Relaxed structures: Fm-3m NaI(100) on Pm-3m BaZrO3(100)

4 cells of NaI(100) on 5 of BaZrO3(100), with [01-1] along [012]; the film is strained by +3.9% and +3.9% in the plane and −1.5% along its normal. The learned potential PET-MAD placed the film on the substrate, for up to three pairs of terminations. DFT then relaxed up to 6 Å on each side of the interface, with the rest of the substrate held and the rest of the film rigid, and the same atoms of each slab alone.

The interface (25 Ba, 24 I, 24 Na, 75 O and 25 Zr atoms), relaxed in r2SCAN+rVV10:
173
Lattice="4.1947 8.3894 0 -8.3894 4.1947 0 0 0 51.2" pbc="T T F"
O -2.106 2.092 6.838
O -6.301 6.287 6.838
O -2.106 6.287 6.838
O 2.089 6.287 6.838
O -2.106 10.481 6.838
Ba -8.383 4.197 6.988
Ba -4.188 4.197 6.988
Ba 0.007 4.197 6.988
Ba -4.188 8.392 6.988
Ba 0.007 8.392 6.988
Zr -2.097 2.097 8.88
O -0.001 2.091 8.905
O -6.294 4.192 8.905
O -2.1 4.192 8.905
O 2.095 4.192 8.905
Zr -6.291 6.291 8.88
O -4.196 6.285 8.905
Zr -2.097 6.291 8.88
O -0.001 6.285 8.905
Zr 2.098 6.291 8.88
O -2.1 8.387 8.905
O 2.095 8.387 8.905
O -4.196 10.48 8.905
Zr -2.097 10.486 8.88
O -0.001 10.48 8.905
O -2.098 2.096 11.03
O -6.293 6.29 11.03
O -2.098 6.29 11.03
O 2.097 6.29 11.03
O -2.098 10.485 11.03
Ba 0 -0.001 11.053
Ba -4.195 4.194 11.053
Ba 0 4.194 11.053
Ba -4.194 8.389 11.053
Ba 0 8.389 11.053
O -4.195 2.097 13.12
Zr -2.097 2.097 13.12
O 0 2.097 13.12
O -6.292 4.195 13.12
O -2.097 4.195 13.12
O 2.097 4.195 13.12
Zr -6.292 6.292 13.12
O -4.195 6.292 13.12
Zr -2.097 6.292 13.12
O 0 6.292 13.12
Zr 2.097 6.292 13.12
O -2.097 8.389 13.12
O 2.097 8.389 13.12
O -4.195 10.487 13.12
Zr -2.097 10.487 13.12
Ba 0 0 15.217
O -2.097 2.097 15.217
Ba -4.195 4.195 15.217
Ba 0 4.195 15.217
O -6.292 6.292 15.217
O -2.097 6.292 15.217
O 2.097 6.292 15.217
Ba -4.195 8.389 15.217
Ba 0 8.389 15.217
O -2.097 10.487 15.217
O -4.195 2.097 17.314
Zr -2.097 2.097 17.314
O 0 2.097 17.314
O -6.292 4.195 17.314
O -2.097 4.195 17.314
O 2.097 4.195 17.314
Zr -6.292 6.292 17.314
O -4.195 6.292 17.314
Zr -2.097 6.292 17.314
O 0 6.292 17.314
Zr 2.097 6.292 17.314
O -2.097 8.389 17.314
O 2.097 8.389 17.314
O -4.195 10.487 17.314
Zr -2.097 10.487 17.314
Ba 0 0 19.412
O -2.097 2.097 19.412
Ba -4.195 4.195 19.412
Ba 0 4.195 19.412
O -6.292 6.292 19.412
O -2.097 6.292 19.412
O 2.097 6.292 19.412
Ba -4.195 8.389 19.412
Ba 0 8.389 19.412
O -2.097 10.487 19.412
Zr -2.104 2.095 21.489
O -0.011 2.095 21.504
O -6.291 4.201 21.501
O -2.096 4.19 21.494
Zr -6.294 6.299 21.49
O -4.196 6.287 21.51
Zr -2.097 6.294 21.479
O 0.007 6.303 21.465
Zr 2.091 6.286 21.494
O -6.291 8.39 21.456
O -2.11 8.397 21.513
O 2.104 8.381 21.527
O -4.19 10.493 21.522
Zr -2.09 10.489 21.499
O -0.004 10.479 21.451
O -2.212 2.1 23.61
Ba -4.204 4.178 23.632
Ba -0.017 4.191 23.645
O 2.07 6.186 23.635
O -2.012 6.275 23.553
O -6.336 6.364 23.601
Ba -4.198 8.429 23.643
O -2.008 10.543 23.642
Ba -4.194 12.572 23.633
Ba 0.008 8.383 23.671
O -4.198 6.298 25.297
O 0.018 2.047 25.489
O -2.099 4.207 25.509
Zr -2.139 6.29 25.521
O -2.117 8.381 25.469
Zr -2.074 2.131 25.609
Zr -6.259 6.291 25.593
O -0.031 6.286 25.58
O 2.177 8.397 25.582
O -4.203 10.553 25.635
O -6.365 4.211 25.735
Zr 2.042 6.291 25.652
Zr -2.087 10.445 25.669
O -4.174 2.106 25.909
O -6.224 8.376 25.948
Na -4.181 12.509 27.116
Na -5.399 8.458 28.321
Na -3.981 2.428 28.45
I -4.261 5.601 28.535
I -0.864 2.632 28.641
I 1.614 7.025 28.695
I -2.611 9.875 28.695
Na -1.102 5.673 28.968
Na -4.77 5.237 31.747
I -5.802 8.326 31.698
I -3.718 2.077 31.751
Na -0.548 2.957 31.835
I -7.849 4.17 31.835
Na 1.682 7.336 31.834
Na -2.654 9.477 31.827
I -1.539 6.28 31.859
Na -3.676 2.065 34.956
I -0.53 3.113 34.956
Na -7.871 4.162 34.956
I -4.725 5.211 34.956
Na -1.579 6.259 34.956
I 1.567 7.308 34.956
Na -5.773 8.357 34.956
I -2.627 9.405 34.956
I -3.676 2.065 38.099
Na -0.53 3.113 38.099
I -7.871 4.162 38.099
Na -4.725 5.211 38.099
I -1.579 6.259 38.099
Na 1.567 7.308 38.099
I -5.773 8.357 38.099
Na -2.627 9.405 38.099
I -0.53 3.117 41.213
I -4.725 5.214 41.213
I 1.568 7.311 41.213
I -2.627 9.409 41.213
Na -3.661 2.075 41.27
Na -7.856 4.172 41.27
Na -1.564 6.269 41.27
Na -5.758 8.367 41.27
Na -0.525 3.118 44.278
Na -4.72 5.215 44.278
Na 1.572 7.312 44.278
Na -2.623 9.41 44.278
I -3.673 2.066 44.43
I -7.868 4.163 44.43
I -1.576 6.261 44.43
I -5.771 8.358 44.43

The strained slab of Fm-3m NaI(100) alone (24 I and 24 Na atoms), relaxed in r2SCAN+rVV10:
48
Lattice="4.1947 8.3894 0 -8.3894 4.1947 0 0 0 30.24" pbc="T T F"
I -0.54 3.119 7.217
I -4.735 5.217 7.217
I 1.557 7.314 7.217
I -2.638 9.412 7.217
Na -3.686 2.07 7.369
Na -7.88 4.168 7.369
Na -1.588 6.265 7.369
Na -5.783 8.362 7.369
I -3.688 2.073 10.435
Na -0.541 3.12 10.379
I -7.882 4.171 10.435
Na -4.736 5.217 10.379
I -1.59 6.268 10.435
Na 1.556 7.314 10.379
I -5.785 8.365 10.435
Na -2.639 9.412 10.379
Na -3.689 2.069 13.549
I -0.543 3.118 13.549
Na -7.883 4.166 13.549
I -4.737 5.215 13.549
Na -1.591 6.264 13.549
I 1.555 7.312 13.549
Na -5.786 8.361 13.549
I -2.64 9.41 13.549
I -3.689 2.069 16.692
Na -0.543 3.118 16.692
I -7.883 4.166 16.692
Na -4.737 5.215 16.692
I -1.591 6.264 16.692
Na 1.555 7.312 16.692
I -5.786 8.361 16.692
Na -2.64 9.41 16.692
I -0.543 3.121 19.806
I -4.737 5.218 19.806
I 1.555 7.316 19.806
I -2.64 9.413 19.806
Na -3.674 2.079 19.863
Na -7.868 4.176 19.863
Na -1.576 6.274 19.863
Na -5.771 8.371 19.863
Na -0.538 3.122 22.871
Na -4.732 5.219 22.871
Na 1.56 7.317 22.871
Na -2.635 9.414 22.871
I -3.686 2.071 23.023
I -7.88 4.168 23.023
I -1.588 6.265 23.023
I -5.783 8.363 23.023

The interface (25 Ba, 24 I, 24 Na, 75 O and 25 Zr atoms), relaxed in r2SCAN+rVV10:
173
Lattice="4.1947 8.3894 0 -8.3894 4.1947 0 0 0 51.2" pbc="T T F"
Zr -2.099 2.093 6.782
O 0.002 2.095 6.755
O -6.289 4.192 6.756
O -2.094 4.192 6.756
Zr -6.294 6.288 6.782
O -4.192 6.289 6.755
Zr -2.099 6.288 6.782
O 0.002 6.289 6.755
Zr 2.096 6.288 6.782
O -6.289 8.387 6.756
O -2.094 8.387 6.756
O 2.101 8.387 6.756
O -4.192 10.484 6.755
Zr -2.099 10.483 6.782
O 0.002 10.484 6.755
Ba -4.197 4.192 8.69
Ba -0.002 4.192 8.69
Ba -4.197 8.387 8.69
Ba -0.002 8.387 8.69
Ba 4.193 8.387 8.69
O -2.095 2.096 8.765
O -6.29 6.29 8.765
O -2.095 6.29 8.765
O 2.1 6.291 8.765
O -2.095 10.485 8.765
Zr -2.1 2.096 10.885
O 0.001 2.095 10.876
O -6.289 4.194 10.877
O -2.094 4.194 10.877
Zr -6.294 6.291 10.885
O -4.193 6.289 10.876
Zr -2.1 6.291 10.885
O 0.001 6.289 10.876
Zr 2.095 6.291 10.885
O -6.289 8.388 10.877
O -2.094 8.388 10.877
O 2.1 8.388 10.877
O -4.193 10.484 10.876
Zr -2.1 10.486 10.885
O 0.001 10.484 10.876
Ba 0 0 12.96
O -2.097 2.097 12.96
Ba -4.195 4.195 12.96
Ba 0 4.195 12.96
O -6.292 6.292 12.96
O -2.097 6.292 12.96
O 2.097 6.292 12.96
Ba -4.195 8.389 12.96
Ba 0 8.389 12.96
O -2.097 10.487 12.96
O -4.195 2.097 15.057
Zr -2.097 2.097 15.057
O 0 2.097 15.057
O -6.292 4.195 15.057
O -2.097 4.195 15.057
O 2.097 4.195 15.057
Zr -6.292 6.292 15.057
O -4.195 6.292 15.057
Zr -2.097 6.292 15.057
O 0 6.292 15.057
Zr 2.097 6.292 15.057
O -2.097 8.389 15.057
O 2.097 8.389 15.057
O -4.195 10.487 15.057
Zr -2.097 10.487 15.057
Ba 0 0 17.155
O -2.097 2.097 17.155
Ba -4.195 4.195 17.155
Ba 0 4.195 17.155
O -6.292 6.292 17.155
O -2.097 6.292 17.155
O 2.097 6.292 17.155
Ba -4.195 8.389 17.155
Ba 0 8.389 17.155
O -2.097 10.487 17.155
O -4.195 2.097 19.252
Zr -2.097 2.097 19.252
O 0 2.097 19.252
O -6.292 4.195 19.252
O -2.097 4.195 19.252
O 2.097 4.195 19.252
Zr -6.292 6.292 19.252
O -4.195 6.292 19.252
Zr -2.097 6.292 19.252
O 0 6.292 19.252
Zr 2.097 6.292 19.252
O -2.097 8.389 19.252
O 2.097 8.389 19.252
O -4.195 10.487 19.252
Zr -2.097 10.487 19.252
Ba -0.003 0.002 21.309
Ba -4.194 4.193 21.315
Ba -0.003 4.198 21.314
O -6.295 6.29 21.32
O 2.098 6.331 21.333
Ba -4.195 8.387 21.311
Ba 0 8.389 21.315
O -2.102 10.453 21.329
O -2.091 2.082 21.37
O -2.095 6.305 21.37
O -6.286 4.207 23.335
O 2.081 4.183 23.327
Zr -6.294 6.293 23.447
O 0.004 6.332 23.428
O -0.005 10.45 23.409
O -4.196 10.491 23.426
Zr -2.115 2.105 23.518
O -0.021 2.081 23.505
O -2.094 4.196 23.474
O -4.176 6.305 23.486
Zr -2.082 6.286 23.516
Zr 2.099 6.287 23.466
Zr -2.104 10.492 23.459
O -2.114 8.392 23.553
O 2.111 8.388 23.57
Ba -4.294 4.211 25.355
Ba 0.097 4.182 25.363
Ba -4.246 8.398 25.381
Ba -0.014 8.408 25.393
Ba -4.151 12.558 25.379
O 2.125 6.039 25.477
O -6.279 6.301 25.471
O -2.101 10.72 25.47
O -2.276 2.13 25.61
O -1.94 6.274 25.615
Na -2.5 2.225 27.893
Na -1.746 6.216 27.903
I 2.264 7.669 28.653
I -2.402 9.168 28.65
I 0.178 3.309 28.8
I -4.297 4.864 28.818
Na -7.194 3.903 29.057
Na -5.49 8.849 29.06
I -3.178 2.075 31.915
I -1.052 6.264 31.865
Na 1.998 7.428 31.927
Na -2.048 9.321 31.906
Na -0.103 3.154 31.962
I -7.366 4.158 32.018
Na -4.129 5.184 31.967
I -5.265 8.366 32.006
Na -3.167 2.073 35.105
I -0.021 3.121 35.105
Na -7.362 4.17 35.105
I -4.216 5.219 35.105
Na -1.07 6.268 35.105
I 2.077 7.316 35.105
Na -5.264 8.365 35.105
I -2.118 9.414 35.105
I -3.167 2.073 38.248
Na -0.021 3.121 38.248
I -7.362 4.17 38.248
Na -4.216 5.219 38.248
I -1.07 6.268 38.248
Na 2.077 7.316 38.248
I -5.264 8.365 38.248
Na -2.118 9.414 38.248
Na -3.152 2.083 41.42
I -0.021 3.125 41.363
Na -7.347 4.18 41.42
I -4.215 5.222 41.363
Na -1.054 6.278 41.42
I 2.077 7.319 41.363
Na -5.249 8.375 41.42
I -2.118 9.417 41.363
Na -0.016 3.126 44.427
Na -4.211 5.223 44.427
Na 2.081 7.32 44.427
Na -2.113 9.418 44.427
I -3.164 2.074 44.579
I -7.359 4.172 44.579
I -1.067 6.269 44.579
I -5.261 8.366 44.579
